Relaxed structures: I-42m Cu2CdSnS4(001) on F-43m AlP(110)

2 cells of Cu2CdSnS4(001) on 3 of AlP(110), with [010] along [001]; the film is strained by +4.2% and −1.7% in the plane and −1.8% along its normal. The learned potential PET-MAD placed the film on the substrate, for up to three pairs of terminations. DFT then relaxed up to 6 Å on each side of the interface, with the rest of the substrate held and the rest of the film rigid, and the same atoms of each slab alone.

The interface (30 Al, 10 Cd, 20 Cu, 30 P, 40 S and 10 Sn atoms), relaxed in r2SCAN+rVV10:
140
Lattice="0 5.4636 0 -11.59 0 0 0 0 57.6" pbc="T T F"
P -7.732 1.223 6.753
P -3.868 1.223 6.753
P -0.005 1.223 6.753
Al -9.663 2.326 7.361
Al -5.799 2.326 7.361
Al -1.936 2.326 7.361
Al -7.728 0.003 8.775
Al -3.864 0.003 8.775
Al -0.001 0.003 8.775
P -9.66 4.099 8.87
P -5.797 4.099 8.87
P -1.934 4.099 8.87
P -7.727 1.342 10.768
P -3.863 1.342 10.768
P 0 1.342 10.768
Al -9.657 2.717 10.807
Al -5.794 2.717 10.807
Al -1.93 2.717 10.807
Al -7.727 0 12.715
Al -3.863 0 12.715
Al 0 0 12.715
P -9.658 4.098 12.715
P -5.795 4.098 12.715
P -1.932 4.098 12.715
P -7.727 1.366 14.647
P -3.863 1.366 14.647
P 0 1.366 14.647
Al -9.658 2.732 14.647
Al -5.795 2.732 14.647
Al -1.932 2.732 14.647
Al -7.727 0 16.579
Al -3.863 0 16.579
Al 0 0 16.579
P -9.658 4.098 16.579
P -5.795 4.098 16.579
P -1.932 4.098 16.579
P -7.727 1.366 18.51
P -3.863 1.366 18.51
P 0 1.366 18.51
Al -9.658 2.732 18.51
Al -5.795 2.732 18.51
Al -1.932 2.732 18.51
P -9.66 4.103 20.408
P -5.795 4.125 20.408
P -1.925 4.115 20.411
Al -11.585 0.01 20.478
Al -7.72 0.018 20.47
Al -3.869 0.013 20.452
Al -9.659 2.671 22.281
Al -1.929 2.684 22.276
P -7.664 1.431 22.409
P -3.903 1.42 22.373
Al -5.785 2.877 22.389
P -0.017 1.287 22.513
P -9.514 4.078 24.09
P -2.056 3.924 24.222
Al -3.665 0.115 24.334
P -5.763 4.405 24.281
Al -0.015 5.02 24.287
Al -7.832 0.146 24.382
S -5.563 2.653 25.462
Cu -3.254 2.614 25.572
Cu -9.723 2.82 25.893
S -2.827 0.699 26.543
S -8.441 1.163 26.471
S -11.449 4.106 26.702
Cd -6.681 2.877 27.829
Cd -1.544 2.549 27.98
Sn -4.612 5.028 28.06
Sn -9.894 5.363 28.063
S -11.284 1.367 29.402
S -8.399 4.047 29.419
S -5.481 1.393 29.489
S -2.726 4.169 29.478
Cu -6.969 0.008 30.578
Cu -1.188 0.036 30.561
Cu -9.875 2.73 30.646
Cu -4.055 2.744 30.667
S -8.378 1.4 31.79
S -2.583 1.4 31.79
S -11.397 4.044 31.789
S -5.602 4.044 31.789
Sn -6.989 2.721 33.294
Sn -1.194 2.721 33.294
Cd -9.887 5.452 33.278
Cd -4.092 5.452 33.278
S -11.387 1.391 34.785
S -5.592 1.391 34.785
S -8.386 4.052 34.784
S -2.591 4.052 34.784
Cu -9.888 2.723 35.933
Cu -4.093 2.723 35.933
Cu -6.99 5.453 35.973
Cu -1.195 5.453 35.973
S -8.499 1.312 37.12
S -2.704 1.312 37.12
S -11.275 4.131 37.121
S -5.481 4.131 37.121
Cd -6.99 2.721 38.609
Cd -1.195 2.721 38.609
Sn -9.887 5.453 38.625
Sn -4.091 5.453 38.625
S -11.284 1.32 40.115
S -5.489 1.32 40.115
S -8.49 4.123 40.117
S -2.695 4.123 40.117
Cu -9.887 2.721 41.305
Cu -4.092 2.721 41.305
Cu -6.99 5.454 41.264
Cu -1.195 5.454 41.264
S -8.378 1.4 42.452
S -2.583 1.4 42.452
S -11.397 4.044 42.452
S -5.602 4.044 42.452
Cd -9.887 5.452 43.94
Cd -4.092 5.452 43.94
Sn -6.989 2.721 43.956
Sn -1.194 2.721 43.956
S -11.387 1.391 45.448
S -5.592 1.391 45.448
S -8.386 4.052 45.447
S -2.591 4.052 45.447
Cu -9.884 2.718 46.591
Cu -4.089 2.718 46.591
Cu -6.985 5.448 46.643
Cu -1.19 5.448 46.643
S -8.488 1.317 47.764
S -2.693 1.317 47.764
S -11.276 4.124 47.765
S -5.481 4.124 47.765
Cd -6.987 2.72 49.307
Cd -1.192 2.72 49.307
Sn -9.883 5.453 49.27
Sn -4.088 5.453 49.27
S -11.349 1.199 50.79
S -5.554 1.199 50.79
S -8.408 4.252 50.788
S -2.613 4.252 50.788
Cu -9.885 2.732 50.883
Cu -4.09 2.732 50.883

The strained slab of I-42m Cu2CdSnS4(001) alone (10 Cd, 20 Cu, 40 S and 10 Sn atoms), relaxed in r2SCAN+rVV10:
80
Lattice="0 5.4636 0 -11.59 0 0 0 0 38.4" pbc="T T F"
Cu -9.886 2.724 6.907
Cu -4.091 2.724 6.907
S -8.41 1.2 7.008
S -2.615 1.2 7.008
S -11.36 4.249 7.009
S -5.565 4.249 7.008
Cd -6.984 2.722 8.515
Cd -1.19 2.721 8.515
Sn -9.883 5.454 8.534
Sn -4.088 5.454 8.534
S -11.275 1.315 10.038
S -5.48 1.315 10.038
S -8.49 4.129 10.037
S -2.695 4.129 10.037
Cu -9.882 2.721 11.222
Cu -4.087 2.721 11.222
Cu -6.985 5.453 11.174
Cu -1.19 5.453 11.174
S -8.373 1.399 12.368
S -2.578 1.399 12.368
S -11.392 4.043 12.367
S -5.597 4.043 12.367
Sn -6.984 2.721 13.872
Sn -1.189 2.721 13.872
Cd -9.882 5.452 13.856
Cd -4.087 5.452 13.856
S -11.382 1.391 15.364
S -5.587 1.391 15.364
S -8.381 4.052 15.363
S -2.586 4.052 15.363
Cu -9.883 2.722 16.511
Cu -4.087 2.722 16.511
Cu -6.984 5.453 16.552
Cu -1.19 5.453 16.552
S -8.494 1.312 17.699
S -2.699 1.312 17.699
S -11.27 4.131 17.699
S -5.475 4.131 17.699
Cd -6.984 2.721 19.187
Cd -1.189 2.721 19.187
Sn -9.881 5.452 19.204
Sn -4.086 5.452 19.204
S -11.278 1.32 20.694
S -5.483 1.32 20.694
S -8.485 4.122 20.695
S -2.69 4.122 20.695
Cu -6.985 5.454 21.843
Cu -1.19 5.454 21.843
Cu -9.882 2.721 21.883
Cu -4.087 2.721 21.883
S -8.373 1.399 23.031
S -2.578 1.399 23.031
S -11.392 4.043 23.03
S -5.597 4.043 23.03
Sn -6.984 2.721 24.535
Sn -1.189 2.721 24.535
Cd -9.882 5.452 24.519
Cd -4.087 5.452 24.519
S -11.382 1.391 26.026
S -5.587 1.391 26.026
S -8.381 4.052 26.025
S -2.586 4.052 26.025
Cu -9.879 2.717 27.17
Cu -4.084 2.717 27.17
Cu -6.98 5.447 27.221
Cu -1.185 5.447 27.221
S -8.483 1.316 28.343
S -2.688 1.316 28.343
S -11.271 4.124 28.344
S -5.476 4.124 28.344
Sn -9.878 5.453 29.848
Sn -4.083 5.453 29.848
Cd -6.981 2.72 29.886
Cd -1.186 2.72 29.886
S -11.343 1.199 31.368
S -5.548 1.199 31.368
S -8.403 4.251 31.367
S -2.608 4.251 31.367
Cu -9.88 2.732 31.462
Cu -4.085 2.732 31.462
